Relaxed structures from a DFT study of B on Si's site next to Zn on Si's site in Si (Fd-3m)

They can include metastable forms and reference structures, such as a clean host or a free molecule. Learned potentials proposed many of the starting structures, and made any amorphous part.

A periodic cell (BSi214Zn, net moment 1 μB), relaxed in HSE06:
216
Lattice="16.3327 0 0 0 0 16.3327 0 -16.3327 0" pbc="T T T"
Si 11.608 -15.657 0.629
Si 14.295 -12.969 0.629
Si 0.743 -15.569 0.656
Si 6.126 -15.649 0.681
Si 3.434 -12.894 0.68
Si 8.852 -12.935 0.68
Si 0.681 -10.205 0.682
Si 6.135 -10.2 0.682
Si 11.573 -10.214 0.68
Si 3.4 -7.486 0.681
Si 8.839 -7.496 0.682
Si 14.287 -7.487 0.681
Si 0.667 -4.762 0.684
Si 6.125 -4.762 0.681
Si 11.532 -4.795 0.68
Si 14.208 -2.103 0.656
Si 3.401 -2.028 0.684
Si 8.844 -2.043 0.682
Si 4.766 -14.286 2.041
Si 10.238 -14.299 2.011
Si 15.667 -14.281 2.028
Si 2.045 -11.563 2.043
Si 7.491 -11.571 2.041
Si 12.938 -11.599 2.011
Si 10.209 -8.852 2.041
Si 4.765 -8.845 2.043
Si 15.65 -8.848 2.041
Si 2.037 -6.123 2.041
Si 7.484 -6.126 2.043
Si 12.924 -6.127 2.041
Si 4.762 -3.398 2.041
Si 10.201 -3.407 2.043
Si 15.625 -3.399 2.03
Si 2.038 -0.654 2.03
Si 7.487 -0.679 2.041
Si 12.92 -0.696 2.029
Si 8.863 -15.651 3.387
Si 14.301 -15.662 3.372
Si 3.41 -15.649 3.406
Si 0.68 -12.92 3.404
Si 6.129 -12.93 3.404
Si 11.575 -12.936 3.391
Si 3.404 -10.204 3.406
Si 8.849 -10.211 3.404
Si 14.29 -10.224 3.387
Si 0.677 -7.486 3.404
Si 6.122 -7.484 3.405
Si 11.569 -7.49 3.404
Si 3.398 -4.759 3.401
Si 8.843 -4.765 3.407
Si 14.288 -4.771 3.406
Si 0.67 -2.031 3.376
Si 6.125 -2.039 3.404
Si 11.559 -2.041 3.404
Si 12.94 -14.301 4.745
Si 2.031 -3.392 4.749
Si 2.04 -14.289 4.76
Si 7.496 -14.293 4.758
Si 4.765 -11.57 4.765
Si 10.214 -11.575 4.759
Si 15.653 -11.564 4.766
Si 12.932 -8.857 4.758
Si 2.041 -8.844 4.767
Si 7.486 -8.847 4.763
Si 4.76 -6.121 4.764
Si 10.208 -6.126 4.765
Si 15.648 -6.131 4.769
Si 7.483 -3.402 4.767
Si 12.928 -3.401 4.76
Si 4.77 -0.677 4.769
Si 10.203 -0.682 4.766
Si 15.65 -0.679 4.753
Si 0.678 -15.652 6.119
Si 11.575 -15.654 6.116
Si 6.132 -15.649 6.132
Si 3.401 -12.93 6.126
Si 8.851 -12.932 6.124
Si 14.292 -12.936 6.116
Si 0.68 -10.206 6.129
Si 6.125 -10.207 6.126
Si 11.57 -10.212 6.124
Si 3.401 -7.482 6.127
Si 8.846 -7.486 6.126
Si 14.288 -7.493 6.132
Si 0.677 -4.758 6.119
Si 6.121 -4.762 6.127
Si 11.569 -4.762 6.126
Si 3.397 -2.038 6.119
Si 8.845 -2.041 6.129
Si 14.291 -2.039 6.119
Si 4.756 -14.292 7.493
Si 10.215 -14.294 7.483
Si 15.651 -14.292 7.483
Si 2.04 -11.57 7.489
Si 7.487 -11.57 7.485
Si 12.933 -11.576 7.483
Si 15.649 -8.855 7.496
Si 4.762 -8.845 7.486
Si 10.209 -8.848 7.485
Si 2.037 -6.119 7.484
Si 7.484 -6.124 7.487
Si 12.93 -6.118 7.493
Si 4.758 -3.399 7.484
Si 10.209 -3.401 7.489
Si 15.649 -3.399 7.484
Si 2.038 -0.677 7.484
Si 7.494 -0.678 7.496
Si 12.931 -0.68 7.483
Si 14.291 -15.652 8.847
Si 0.679 -12.933 8.849
Si 6.123 -12.93 8.848
Si 11.571 -12.932 8.846
Si 3.402 -10.207 8.848
Si 8.847 -10.208 8.847
Si 0.679 -7.485 8.845
Si 6.123 -7.484 8.848
Si 11.568 -7.485 8.848
Si 3.399 -4.76 8.849
Si 8.845 -4.763 8.848
Si 0.678 -2.039 8.844
Si 6.123 -2.04 8.845
Si 11.572 -2.04 8.849
Si 8.863 -15.65 8.857
Si 3.384 -15.649 8.861
Si 14.289 -10.224 8.857
Si 14.288 -4.745 8.861
Si 2.013 -14.294 10.236
Si 7.49 -14.291 10.206
Si 12.932 -14.293 10.214
Si 4.76 -11.57 10.211
Si 10.21 -11.571 10.206
Si 15.655 -11.586 10.225
Si 12.929 -8.851 10.206
Si 2.039 -8.845 10.208
Si 7.485 -8.846 10.21
Si 4.76 -6.121 10.21
Si 10.209 -6.121 10.211
Si 15.646 -6.126 10.204
Si 2.035 -3.396 10.211
Si 7.484 -3.4 10.208
Si 12.933 -3.374 10.236
Si 4.765 -0.674 10.204
Si 10.225 -0.684 10.225
Si 15.652 -0.68 10.208
Si 0.626 -15.645 11.605
Si 6.127 -15.649 11.567
Si 11.59 -15.648 11.593
Si 14.287 -12.951 11.593
Si 3.395 -12.931 11.572
Si 8.848 -12.929 11.567
Si 0.68 -10.209 11.57
Si 6.123 -10.208 11.57
Si 11.568 -10.209 11.567
Si 3.399 -7.483 11.57
Si 8.847 -7.484 11.57
Si 14.288 -7.488 11.567
Si 0.675 -4.767 11.564
Si 6.122 -4.76 11.57
Si 11.57 -4.756 11.572
Si 3.406 -2.037 11.563
Si 8.848 -2.041 11.57
Si 14.284 -1.987 11.605
Si 4.766 -14.287 12.927
Si 10.21 -14.292 12.931
Si 2.014 -11.591 12.932
Si 7.488 -11.569 12.929
Si 12.931 -11.572 12.931
Si 4.755 -8.851 12.931
Si 10.208 -8.849 12.929
Si 15.649 -8.847 12.928
Si 2.034 -6.121 12.934
Si 7.49 -6.116 12.932
Si 12.926 -6.127 12.927
Si 4.759 -3.395 12.934
Si 10.23 -3.375 12.932
Si 15.629 -3.406 12.923
Si 2.045 -0.657 12.923
Si 7.486 -0.678 12.928
Si 15.528 -14.402 13.051
Si 13.04 -0.556 13.051
B 14.003 -15.364 14.002
Si 0.732 -2.093 14.215
Si 8.847 -15.653 14.291
Si 3.407 -15.639 14.296
Si 0.638 -12.96 14.291
Si 11.59 -12.951 14.285
Si 6.127 -12.927 14.29
Si 3.388 -10.22 14.289
Si 8.859 -10.22 14.289
Si 14.292 -10.208 14.291
Si 0.676 -7.487 14.292
Si 6.128 -7.49 14.289
Si 11.566 -7.488 14.29
Si 3.405 -4.766 14.291
Si 14.278 -4.768 14.296
Si 8.859 -4.749 14.289
Si 6.126 -2.037 14.292
Si 11.599 -1.999 14.291
Si 13.044 -14.405 15.526
Si 4.782 -11.548 15.649
Si 10.187 -6.143 15.65
Si 7.487 -14.29 15.65
Si 2.083 -14.235 15.651
Si 10.225 -11.586 15.655
Si 15.655 -11.567 15.652
Si 7.493 -8.854 15.65
Si 2.04 -8.847 15.651
Si 12.929 -8.848 15.65
Si 4.767 -6.128 15.656
Si 15.647 -6.125 15.651
Si 2.039 -3.4 15.667
Si 7.486 -3.401 15.651
Si 12.874 -3.444 15.652
Si 4.764 -0.675 15.651
Si 10.205 -0.683 15.653
Zn 15.71 -0.739 15.792

A periodic cell (BSi214Zn, charge -2, net moment 1 μB), relaxed in HSE06:
216
Lattice="16.3327 0 0 0 0 16.3327 0 -16.3327 0" pbc="T T T"
Si 0.679 -15.655 0.677
Si 6.118 -15.654 0.672
Si 11.576 -15.654 0.675
Si 3.4 -12.933 0.677
Si 8.848 -12.933 0.679
Si 14.293 -12.936 0.675
Si 0.678 -10.214 0.674
Si 6.123 -10.208 0.68
Si 11.572 -10.209 0.679
Si 3.4 -7.483 0.684
Si 8.847 -7.484 0.68
Si 14.293 -7.479 0.672
Si 0.679 -4.759 0.679
Si 6.122 -4.76 0.684
Si 11.572 -4.761 0.677
Si 3.399 -2.04 0.679
Si 8.853 -2.038 0.674
Si 14.295 -2.04 0.677
Si 4.762 -14.293 2.041
Si 10.213 -14.294 2.041
Si 15.652 -14.294 2.043
Si 2.04 -11.563 2.036
Si 7.486 -11.57 2.041
Si 12.933 -11.574 2.041
Si 4.762 -8.844 2.044
Si 10.209 -8.847 2.041
Si 15.652 -8.849 2.039
Si 2.038 -6.119 2.048
Si 7.483 -6.123 2.044
Si 12.933 -6.123 2.041
Si 4.758 -3.399 2.048
Si 10.203 -3.4 2.036
Si 15.653 -3.399 2.046
Si 2.038 -0.681 2.046
Si 7.488 -0.68 2.039
Si 12.934 -0.68 2.043
Si 3.401 -15.65 3.407
Si 8.856 -15.654 3.409
Si 14.3 -15.661 3.413
Si 0.682 -12.92 3.393
Si 6.124 -12.931 3.403
Si 11.575 -12.936 3.407
Si 3.4 -10.204 3.405
Si 8.847 -10.208 3.404
Si 14.293 -10.216 3.409
Si 0.673 -7.481 3.406
Si 6.12 -7.48 3.408
Si 11.57 -7.485 3.403
Si 8.843 -4.76 3.405
Si 14.289 -4.762 3.407
Si 3.389 -4.749 3.419
Si 0.677 -2.038 3.415
Si 6.121 -2.034 3.406
Si 11.56 -2.042 3.393
Si 2.033 -14.277 4.751
Si 7.487 -14.293 4.765
Si 12.936 -14.297 4.773
Si 4.762 -11.567 4.765
Si 10.21 -11.571 4.764
Si 15.65 -11.585 4.78
Si 2.038 -8.84 4.769
Si 7.483 -8.844 4.765
Si 12.933 -8.847 4.765
Si 4.757 -6.117 4.771
Si 10.206 -6.123 4.765
Si 15.659 -6.111 4.777
Si 2.03 -3.391 4.795
Si 7.48 -3.399 4.769
Si 12.916 -3.394 4.751
Si 4.75 -0.687 4.777
Si 10.225 -0.678 4.78
Si 15.654 -0.682 4.791
Si 6.121 -15.65 6.126
Si 0.71 -15.64 6.125
Si 3.404 -12.931 6.123
Si 8.85 -12.933 6.127
Si 0.679 -10.209 6.129
Si 6.122 -10.204 6.128
Si 11.572 -10.211 6.127
Si 3.389 -7.469 6.138
Si 8.843 -7.483 6.128
Si 14.289 -7.481 6.126
Si 11.571 -4.765 6.123
Si 6.108 -4.749 6.138
Si 14.28 -2.071 6.125
Si 8.848 -2.04 6.129
Si 11.604 -15.663 6.159
Si 14.303 -12.964 6.159
Si 0.641 -4.725 6.163
Si 3.364 -2.001 6.163
Si 15.654 -14.35 7.529
Si 4.776 -14.277 7.494
Si 10.216 -14.295 7.487
Si 2.04 -11.574 7.488
Si 7.491 -11.563 7.488
Si 12.934 -11.577 7.487
Si 10.203 -8.852 7.488
Si 4.758 -8.84 7.489
Si 15.653 -8.842 7.489
Si 2.03 -6.092 7.497
Si 7.48 -6.119 7.489
Si 12.916 -6.137 7.494
Si 4.732 -3.391 7.497
Si 10.213 -3.4 7.488
Si 15.627 -3.353 7.535
Si 1.993 -0.655 7.534
Si 7.482 -0.681 7.489
Si 12.989 -0.682 7.529
Si 8.851 -15.655 8.848
Si 3.403 -15.64 8.817
Si 0.683 -12.947 8.844
Si 6.134 -12.92 8.846
Si 3.399 -10.209 8.848
Si 8.853 -10.214 8.85
Si 14.295 -10.211 8.848
Si 11.56 -7.494 8.846
Si 8.848 -4.759 8.848
Si 14.28 -4.763 8.817
Si 11.586 -2.044 8.844
Si 11.589 -12.95 8.851
Si 0.677 -7.472 8.85
Si 6.121 -7.481 8.854
Si 3.364 -4.725 8.887
Si 6.112 -2.038 8.85
Si 14.434 -15.794 8.987
Zn 0.549 -1.91 8.978
Si 1.999 -14.35 10.206
Si 7.485 -14.294 10.208
Si 12.971 -14.332 10.183
Si 4.747 -11.585 10.21
Si 10.22 -11.581 10.206
Si 15.655 -11.581 10.205
Si 2.038 -8.842 10.207
Si 7.488 -8.849 10.208
Si 12.934 -8.845 10.208
Si 4.75 -6.111 10.201
Si 10.225 -6.108 10.21
Si 15.654 -6.097 10.206
Si 1.993 -3.353 10.233
Si 7.482 -3.399 10.207
Si 12.989 -3.359 10.206
Si 4.737 -0.682 10.205
Si 10.22 -0.683 10.205
B 15.486 -0.514 10.374
Si 0.54 -15.794 11.426
Si 14.433 -1.901 11.426
Si 6.114 -15.661 11.56
Si 11.592 -15.657 11.563
Si 3.369 -12.964 11.557
Si 14.297 -12.952 11.563
Si 8.852 -12.936 11.567
Si 0.679 -10.211 11.565
Si 6.118 -10.216 11.567
Si 11.576 -10.213 11.567
Si 3.401 -7.481 11.571
Si 8.856 -7.479 11.567
Si 14.3 -7.475 11.56
Si 0.71 -4.763 11.58
Si 6.121 -4.762 11.571
Si 11.604 -4.729 11.557
Si 3.403 -2.071 11.58
Si 8.851 -2.04 11.565
Si 4.754 -14.297 12.923
Si 10.219 -14.299 12.922
Si 15.677 -14.332 12.889
Si 2.04 -11.577 12.926
Si 7.487 -11.574 12.927
Si 12.938 -11.58 12.922
Si 4.762 -8.847 12.927
Si 10.213 -8.847 12.927
Si 15.652 -8.845 12.926
Si 2.033 -6.137 12.944
Si 7.487 -6.123 12.927
Si 12.936 -6.114 12.924
Si 4.776 -3.394 12.944
Si 10.216 -3.401 12.926
Si 15.654 -3.359 12.871
Si 1.999 -0.682 12.871
Si 7.485 -0.68 12.926
Si 12.971 -0.705 12.889
Si 3.369 -15.663 14.256
Si 8.852 -15.654 14.284
Si 14.297 -15.657 14.268
Si 0.676 -12.95 14.271
Si 6.12 -12.936 14.285
Si 11.574 -12.934 14.286
Si 3.4 -10.211 14.288
Si 8.848 -10.209 14.288
Si 14.293 -10.213 14.284
Si 0.682 -7.494 14.3
Si 6.124 -7.485 14.29
Si 11.575 -7.481 14.285
Si 3.404 -4.765 14.289
Si 8.85 -4.761 14.288
Si 14.303 -4.729 14.256
Si 0.683 -2.044 14.274
Si 6.134 -2.042 14.3
Si 11.589 -2.037 14.271
Si 2.04 -14.295 15.644
Si 7.486 -14.294 15.647
Si 12.938 -14.299 15.641
Si 4.763 -11.571 15.65
Si 10.211 -11.572 15.649
Si 15.654 -11.581 15.64
Si 12.933 -8.847 15.647
Si 10.21 -6.124 15.65
Si 15.65 -6.108 15.635
Si 2.04 -3.4 15.647
Si 12.934 -3.401 15.644
Si 4.747 -0.678 15.635
Si 10.22 -0.682 15.64
Si 15.655 -0.683 15.64
Si 2.04 -8.852 15.657
Si 7.486 -8.847 15.651
Si 4.762 -6.123 15.654
Si 7.491 -3.4 15.657

A periodic cell (BSi214Zn, charge -1), relaxed in HSE06:
216
Lattice="16.3327 0 0 0 0 16.3327 0 -16.3327 0" pbc="T T T"
Si 11.61 -15.66 0.639
Si 14.299 -12.971 0.639
Si 6.12 -15.652 0.677
Si 0.677 -15.578 0.676
Si 3.42 -12.908 0.673
Si 8.851 -12.935 0.68
Si 0.682 -10.207 0.681
Si 6.132 -10.201 0.679
Si 11.573 -10.212 0.68
Si 3.399 -7.48 0.677
Si 8.84 -7.493 0.679
Si 14.291 -7.481 0.677
Si 6.119 -4.76 0.677
Si 11.547 -4.781 0.673
Si 0.669 -4.736 0.668
Si 3.375 -2.03 0.668
Si 8.846 -2.043 0.681
Si 14.217 -2.038 0.676
Si 4.761 -14.288 2.039
Si 10.237 -14.299 2.011
Si 2.044 -11.567 2.042
Si 7.488 -11.57 2.04
Si 12.937 -11.598 2.011
Si 4.762 -8.843 2.039
Si 10.209 -8.849 2.04
Si 15.65 -8.846 2.038
Si 2.029 -6.11 2.028
Si 7.482 -6.123 2.039
Si 12.927 -6.122 2.039
Si 4.749 -3.39 2.028
Si 10.206 -3.405 2.042
Si 15.615 -3.385 2.022
Si 7.485 -0.679 2.038
Si 2.024 -0.644 2.022
Si 15.671 -14.267 2.055
Si 12.906 -0.7 2.055
Si 3.403 -15.656 3.402
Si 8.861 -15.652 3.387
Si 14.292 -15.653 3.383
Si 0.674 -12.908 3.419
Si 6.126 -12.932 3.401
Si 11.574 -12.935 3.393
Si 3.403 -10.205 3.401
Si 8.849 -10.21 3.403
Si 14.291 -10.222 3.387
Si 0.678 -7.48 3.397
Si 6.122 -7.483 3.401
Si 11.57 -7.487 3.401
Si 3.396 -4.757 3.395
Si 8.844 -4.764 3.401
Si 14.294 -4.764 3.402
Si 0.669 -2.03 3.374
Si 6.119 -2.039 3.397
Si 11.547 -2.035 3.419
Si 2.029 -3.39 4.747
Si 2.041 -14.288 4.759
Si 7.494 -14.293 4.756
Si 12.936 -14.297 4.754
Si 4.764 -11.57 4.762
Si 10.213 -11.574 4.759
Si 15.653 -11.555 4.775
Si 12.932 -8.855 4.756
Si 2.04 -8.843 4.761
Si 7.485 -8.847 4.762
Si 4.759 -6.12 4.758
Si 10.208 -6.125 4.762
Si 15.647 -6.129 4.767
Si 7.482 -3.401 4.761
Si 12.927 -3.402 4.759
Si 4.768 -0.675 4.767
Si 10.194 -0.681 4.775
Si 15.649 -0.678 4.753
Si 0.678 -15.652 6.119
Si 6.132 -15.651 6.131
Si 11.57 -15.652 6.122
Si 3.402 -12.932 6.125
Si 8.85 -12.932 6.124
Si 14.291 -12.931 6.122
Si 0.681 -10.201 6.13
Si 6.125 -10.209 6.124
Si 11.571 -10.212 6.124
Si 3.402 -7.483 6.121
Si 8.848 -7.486 6.124
Si 14.29 -7.493 6.131
Si 0.678 -4.76 6.118
Si 6.122 -4.763 6.121
Si 11.57 -4.763 6.125
Si 3.399 -2.039 6.118
Si 8.84 -2.042 6.13
Si 14.291 -2.039 6.119
Si 4.758 -14.293 7.493
Si 10.213 -14.293 7.488
Si 15.652 -14.292 7.484
Si 2.041 -11.57 7.487
Si 7.487 -11.571 7.485
Si 12.932 -11.574 7.488
Si 15.651 -8.857 7.495
Si 4.763 -8.847 7.484
Si 10.21 -8.848 7.485
Si 2.04 -6.123 7.48
Si 7.485 -6.124 7.484
Si 12.932 -6.119 7.493
Si 4.762 -3.401 7.48
Si 10.209 -3.402 7.487
Si 15.65 -3.4 7.484
Si 2.039 -0.679 7.484
Si 7.496 -0.679 7.495
Si 12.931 -0.68 7.484
Si 14.294 -15.655 8.848
Si 0.681 -12.935 8.849
Si 6.125 -12.933 8.849
Si 11.572 -12.933 8.85
Si 3.404 -10.21 8.847
Si 8.849 -10.21 8.848
Si 0.681 -7.493 8.839
Si 6.125 -7.486 8.846
Si 11.571 -7.486 8.849
Si 3.403 -4.764 8.843
Si 8.849 -4.765 8.847
Si 0.682 -2.043 8.844
Si 6.132 -2.042 8.839
Si 11.574 -2.042 8.849
Si 3.388 -15.652 8.86
Si 8.862 -15.652 8.861
Si 14.291 -10.223 8.861
Si 14.291 -4.749 8.86
Si 2.012 -14.298 10.236
Si 7.489 -14.293 10.211
Si 12.934 -14.295 10.214
Si 4.761 -11.574 10.212
Si 10.211 -11.572 10.21
Si 15.657 -11.588 10.226
Si 12.932 -8.85 10.211
Si 2.041 -8.849 10.208
Si 7.487 -8.848 10.209
Si 4.764 -6.125 10.207
Si 10.213 -6.122 10.212
Si 15.653 -6.137 10.193
Si 2.044 -3.405 10.205
Si 7.488 -3.402 10.208
Si 12.937 -3.373 10.236
Si 4.776 -0.682 10.193
Si 10.227 -0.685 10.226
Si 15.655 -0.683 10.21
Si 0.674 -4.781 11.546
Si 3.42 -2.035 11.546
Si 0.64 -15.66 11.609
Si 6.123 -15.652 11.569
Si 11.596 -15.654 11.595
Si 14.293 -12.957 11.595
Si 3.394 -12.935 11.573
Si 8.851 -12.933 11.571
Si 0.681 -10.212 11.572
Si 6.125 -10.212 11.57
Si 11.572 -10.212 11.571
Si 3.402 -7.487 11.569
Si 8.85 -7.486 11.57
Si 14.291 -7.484 11.569
Si 6.126 -4.763 11.569
Si 11.574 -4.755 11.573
Si 8.851 -2.042 11.572
Si 14.299 -2.001 11.609
Si 4.756 -14.297 12.935
Si 10.216 -14.295 12.933
Si 2.012 -11.598 12.936
Si 7.489 -11.574 12.931
Si 12.934 -11.577 12.933
Si 4.758 -8.855 12.93
Si 10.213 -8.85 12.931
Si 15.652 -8.847 12.93
Si 2.041 -6.122 12.926
Si 7.494 -6.119 12.93
Si 12.936 -6.117 12.935
Si 4.761 -3.402 12.926
Si 10.237 -3.373 12.936
Si 15.671 -3.417 12.905
Si 2.056 -0.7 12.905
Si 7.486 -0.68 12.93
Si 15.534 -14.411 13.048
Si 13.05 -0.562 13.048
B 14 -15.361 13.999
Si 0.677 -2.038 14.216
Si 3.384 -15.653 14.291
Si 8.849 -15.655 14.293
Si 0.64 -12.971 14.297
Si 11.597 -12.958 14.292
Si 6.123 -12.931 14.29
Si 3.388 -10.222 14.289
Si 8.862 -10.223 14.29
Si 14.294 -10.21 14.293
Si 0.678 -7.481 14.29
Si 6.133 -7.494 14.289
Si 11.57 -7.484 14.29
Si 3.403 -4.764 14.293
Si 8.861 -4.749 14.289
Si 14.292 -4.745 14.291
Si 6.12 -2.039 14.29
Si 11.61 -2.001 14.297
Si 13.05 -14.411 15.533
Si 7.496 -8.857 15.649
Si 2.039 -8.846 15.649
Si 4.768 -6.129 15.646
Si 15.649 -6.115 15.648
Si 2.024 -3.385 15.614
Si 7.485 -3.4 15.649
Si 4.754 -0.678 15.648
Si 2.056 -14.267 15.67
Si 7.486 -14.292 15.65
Si 4.776 -11.555 15.652
Si 10.227 -11.588 15.655
Si 15.655 -11.572 15.654
Si 12.931 -8.847 15.65
Si 10.194 -6.137 15.652
Si 12.906 -3.417 15.67
Si 10.211 -0.683 15.654
Zn 15.761 -0.789 15.76

A periodic cell (BSi214Zn, charge -1), relaxed in HSE06:
216
Lattice="16.3327 0 0 0 0 16.3327 0 -16.3327 0" pbc="T T T"
Si 0.679 -15.652 0.681
Si 6.118 -15.653 0.673
Si 11.573 -15.653 0.678
Si 3.402 -12.93 0.678
Si 8.847 -12.932 0.68
Si 14.293 -12.934 0.678
Si 0.679 -10.217 0.671
Si 6.124 -10.207 0.681
Si 11.571 -10.208 0.68
Si 3.4 -7.483 0.685
Si 8.846 -7.484 0.681
Si 14.292 -7.479 0.673
Si 0.678 -4.76 0.682
Si 6.122 -4.761 0.685
Si 11.569 -4.762 0.678
Si 3.4 -2.039 0.682
Si 8.856 -2.039 0.671
Si 14.292 -2.04 0.681
Si 4.762 -14.292 2.041
Si 10.211 -14.293 2.041
Si 15.652 -14.292 2.044
Si 2.041 -11.561 2.035
Si 7.486 -11.569 2.041
Si 12.932 -11.572 2.041
Si 15.651 -8.854 2.034
Si 4.763 -8.843 2.044
Si 10.208 -8.846 2.041
Si 2.039 -6.12 2.047
Si 7.483 -6.123 2.044
Si 12.931 -6.123 2.041
Si 4.759 -3.4 2.047
Si 10.201 -3.402 2.035
Si 15.652 -3.4 2.046
Si 2.039 -0.68 2.046
Si 7.493 -0.679 2.034
Si 12.931 -0.68 2.044
Si 8.854 -15.653 3.409
Si 14.297 -15.657 3.411
Si 3.401 -15.648 3.406
Si 0.681 -12.916 3.391
Si 6.124 -12.93 3.403
Si 11.573 -12.934 3.406
Si 3.4 -10.203 3.405
Si 8.846 -10.207 3.403
Si 14.292 -10.215 3.409
Si 0.675 -7.489 3.398
Si 6.119 -7.48 3.408
Si 11.569 -7.485 3.403
Si 3.39 -4.75 3.418
Si 8.842 -4.761 3.405
Si 14.288 -4.762 3.406
Si 0.677 -2.038 3.413
Si 6.129 -2.035 3.398
Si 11.555 -2.042 3.391
Si 2.035 -14.269 4.747
Si 12.908 -3.395 4.747
Si 7.486 -14.292 4.764
Si 12.935 -14.296 4.772
Si 4.763 -11.565 4.764
Si 10.209 -11.57 4.763
Si 15.651 -11.582 4.779
Si 2.039 -8.84 4.768
Si 7.483 -8.843 4.764
Si 12.931 -8.847 4.764
Si 4.756 -6.117 4.771
Si 10.205 -6.124 4.764
Si 15.655 -6.124 4.764
Si 2.029 -3.39 4.792
Si 7.48 -3.4 4.768
Si 4.763 -0.683 4.764
Si 10.222 -0.679 4.779
Si 15.653 -0.681 4.783
Si 0.699 -15.627 6.11
Si 6.121 -15.648 6.126
Si 3.404 -12.927 6.123
Si 8.849 -12.93 6.125
Si 0.678 -10.206 6.127
Si 6.122 -10.203 6.127
Si 11.569 -10.209 6.125
Si 3.39 -7.47 6.137
Si 8.842 -7.483 6.127
Si 14.288 -7.482 6.126
Si 6.109 -4.75 6.137
Si 11.566 -4.765 6.123
Si 0.643 -4.745 6.143
Si 14.266 -2.06 6.11
Si 3.384 -2.004 6.143
Si 8.845 -2.039 6.127
Si 11.597 -15.659 6.154
Si 14.298 -12.958 6.154
Si 4.78 -14.269 7.492
Si 10.211 -14.295 7.485
Si 15.659 -14.332 7.526
Si 2.042 -11.567 7.485
Si 7.492 -11.561 7.486
Si 12.934 -11.572 7.485
Si 10.2 -8.853 7.486
Si 4.759 -8.84 7.488
Si 15.652 -8.841 7.488
Si 2.029 -6.096 7.498
Si 7.48 -6.12 7.488
Si 12.908 -6.141 7.492
Si 4.735 -3.39 7.498
Si 10.206 -3.403 7.485
Si 15.578 -3.398 7.489
Si 7.481 -0.68 7.488
Si 12.971 -0.687 7.526
Si 2.038 -0.606 7.49
Zn 0.787 -2.148 8.74
Si 8.846 -15.652 8.848
Si 3.417 -15.627 8.828
Si 0.683 -12.932 8.844
Si 6.136 -12.916 8.846
Si 11.587 -12.948 8.843
Si 3.4 -10.206 8.849
Si 8.856 -10.217 8.849
Si 14.292 -10.207 8.848
Si 11.555 -7.497 8.846
Si 8.845 -4.76 8.849
Si 14.266 -4.777 8.828
Si 11.571 -2.043 8.844
Si 0.677 -7.475 8.85
Si 6.129 -7.489 8.852
Si 3.384 -4.745 8.884
Si 6.114 -2.038 8.85
Si 14.41 -15.771 8.965
Si 2.001 -14.332 10.201
Si 7.483 -14.292 10.208
Si 12.957 -14.317 10.206
Si 4.748 -11.582 10.209
Si 10.222 -11.583 10.208
Si 15.655 -11.57 10.205
Si 7.493 -8.854 10.209
Si 2.039 -8.841 10.208
Si 12.931 -8.844 10.208
Si 4.763 -6.124 10.205
Si 10.222 -6.109 10.209
Si 15.653 -6.105 10.207
Si 7.481 -3.4 10.208
Si 12.971 -3.362 10.201
Si 4.744 -0.681 10.207
Si 10.21 -0.683 10.205
Si 2.038 -3.398 10.282
B 15.36 -0.388 10.499
Si 0.562 -15.771 11.45
Si 14.41 -1.923 11.449
Si 6.116 -15.657 11.563
Si 11.576 -15.655 11.565
Si 3.373 -12.958 11.562
Si 8.849 -12.934 11.567
Si 14.295 -12.937 11.565
Si 0.679 -10.207 11.568
Si 6.118 -10.215 11.568
Si 11.573 -10.21 11.567
Si 3.401 -7.482 11.572
Si 8.854 -7.479 11.568
Si 14.297 -7.477 11.563
Si 0.699 -4.777 11.593
Si 6.121 -4.762 11.572
Si 11.597 -4.733 11.562
Si 3.417 -2.06 11.593
Si 8.846 -2.04 11.568
Si 4.755 -14.296 12.925
Si 10.212 -14.293 12.927
Si 15.654 -14.317 12.903
Si 2.042 -11.572 12.926
Si 7.486 -11.572 12.928
Si 12.932 -11.572 12.927
Si 4.763 -8.847 12.929
Si 10.211 -8.846 12.928
Si 15.652 -8.844 12.929
Si 7.486 -6.123 12.929
Si 12.935 -6.116 12.925
Si 10.211 -3.402 12.926
Si 15.659 -3.362 12.889
Si 2.001 -0.687 12.889
Si 7.483 -0.68 12.929
Si 12.957 -0.682 12.903
Si 2.035 -6.141 12.952
Si 4.78 -3.395 12.952
Si 3.373 -15.659 14.262
Si 8.849 -15.653 14.287
Si 14.295 -15.655 14.284
Si 0.684 -12.948 14.272
Si 6.121 -12.934 14.286
Si 11.572 -12.932 14.288
Si 3.402 -10.21 14.29
Si 8.847 -10.208 14.289
Si 14.293 -10.21 14.287
Si 0.681 -7.497 14.305
Si 6.124 -7.485 14.291
Si 11.573 -7.482 14.286
Si 3.404 -4.765 14.293
Si 8.849 -4.762 14.29
Si 14.298 -4.733 14.262
Si 0.683 -2.044 14.288
Si 6.136 -2.042 14.305
Si 11.588 -2.045 14.272
Si 2.042 -14.295 15.649
Si 7.486 -14.293 15.649
Si 12.932 -14.293 15.648
Si 15.652 -11.583 15.637
Si 12.932 -8.846 15.649
Si 15.651 -6.109 15.638
Si 12.934 -3.402 15.649
Si 4.748 -0.679 15.638
Si 10.222 -0.68 15.637
Si 4.764 -11.57 15.651
Si 10.209 -11.57 15.65
Si 2.041 -8.853 15.659
Si 7.486 -8.846 15.652
Si 4.763 -6.124 15.655
Si 10.209 -6.125 15.651
Si 2.042 -3.403 15.654
Si 7.492 -3.402 15.659
Si 15.655 -0.683 15.65
